Relaxed surfaces of KGa2SbSe2 (P-4m2)

Miller indices refer to the conventional cell with roughly a = 4.1 Å, c = 9.5 Å. A slab's termination, or an adsorbate's site, needn't be the most stable one. Unless it was free, the lattice is the bulk crystal's, which may come from another functional.

A (001) slab (8 Ga, 4 K, 4 Sb and 8 Se atoms), relaxed in r2SCAN+rVV10:
24
Lattice="5.7402 0 0 0 5.7402 0 0 0 35.3912" pbc="T T F"
K 0 0 8.332
Se 2.87 0 9.722
Se 0 2.87 9.722
Ga 4.26 1.48 11.147
Ga 1.48 4.26 11.147
Sb 0 0 12.691
Sb 2.87 2.87 12.793
Ga 1.411 1.411 14.333
Ga 4.329 4.329 14.333
Se 2.87 0 15.766
Se 0 2.87 15.766
K 0 0 17.713
K 2.87 2.87 17.679
Se 2.87 0 19.625
Se 0 2.87 19.625
Ga 4.281 1.459 21.058
Ga 1.459 4.281 21.058
Sb 0 0 22.598
Sb 2.87 2.87 22.7
Ga 1.39 1.39 24.244
Ga 4.35 4.35 24.244
Se 2.87 0 25.669
Se 0 2.87 25.669
K 2.87 2.87 27.059

A (001) slab (4 Ga, 2 K, 2 Sb and 4 Se atoms), relaxed in r2SCAN+rVV10 with the first 6 atoms held:
12
Lattice="4.0589 0 0 0 4.0589 0 0 0 33.459" pbc="T T F"
Sb 0 0 12.738
Ga 0 2.029 14.33
Se 2.029 2.029 15.763
K 0 0 17.696
Se 2.029 2.029 19.628
Ga 2.029 0 21.061
K 0 0 8.204
Se 2.029 2.029 9.669
Ga 2.029 0 11.146
Sb 0 0 22.666
Ga 0 2.029 24.36
Se 2.029 2.029 25.685

A (113) slab (20 Ga, 10 K, 10 Sb and 20 Se atoms), relaxed in r2SCAN+rVV10 with the first 18 atoms held:
60
Lattice="11.4804 0 0 2.8701 13.1322 0 0 0 26.3954" pbc="T T F"
Se 5.74 3.321 11.214
Se 11.48 3.321 11.214
K 2.87 13.112 12.114
K 8.61 13.112 12.114
Se 2.87 9.771 13.014
Se 8.61 9.771 13.014
Ga 1.435 3.462 13.237
Ga 7.175 3.462 13.237
Sb 2.87 5.605 13.198
Sb 8.61 5.605 13.198
Ga 7.175 7.748 13.158
Ga 12.915 7.748 13.158
Se 2.87 1.439 13.381
Se 8.61 1.439 13.381
K 5.74 11.23 14.281
K 11.48 11.23 14.281
Se 5.74 7.89 15.182
Se 11.48 7.89 15.182
K 11.613 3.734 8.008
Sb 8.76 9.494 8.388
Sb 3.043 9.584 8.39
Se 5.174 0.293 8.71
Se 10.915 0.489 8.785
Se 3.094 5.31 9.007
Se 8.843 5.194 9.078
Ga 7.19 11.392 9.224
Ga 12.968 11.52 9.195
Ga 7.765 7.321 9.328
Ga 2.019 7.419 9.328
K 8.012 1.732 9.49
K 2.794 1.833 10.036
Ga 9.852 9.613 10.844
Ga 4.096 9.593 10.873
Se 5.514 11.567 10.921
Se 11.254 11.615 10.871
Sb 5.758 7.526 10.98
Sb 11.503 7.556 10.98
Ga 4.409 5.316 11.104
Ga 10.166 5.335 11.134
Ga 4.421 5.875 15.261
Ga 10.155 5.895 15.293
Sb 5.765 3.669 15.414
Sb 11.499 3.671 15.417
Ga 4.107 1.611 15.532
Ga 9.843 1.603 15.54
Se 14.128 12.737 15.521
Se 8.381 12.765 15.478
K 8.525 9.376 16.357
K 2.283 9.475 16.893
Ga 2.022 3.824 17.076
Ga 7.766 3.857 17.059
Ga 4.352 12.838 17.202
Ga 10.069 12.935 17.169
Se 3.109 5.952 17.332
Se 8.833 5.966 17.379
Se 5.175 10.74 17.62
Se 10.917 10.898 17.674
Sb 3.041 1.645 18.004
Sb 8.765 1.698 18.008
K 5.857 7.493 18.388
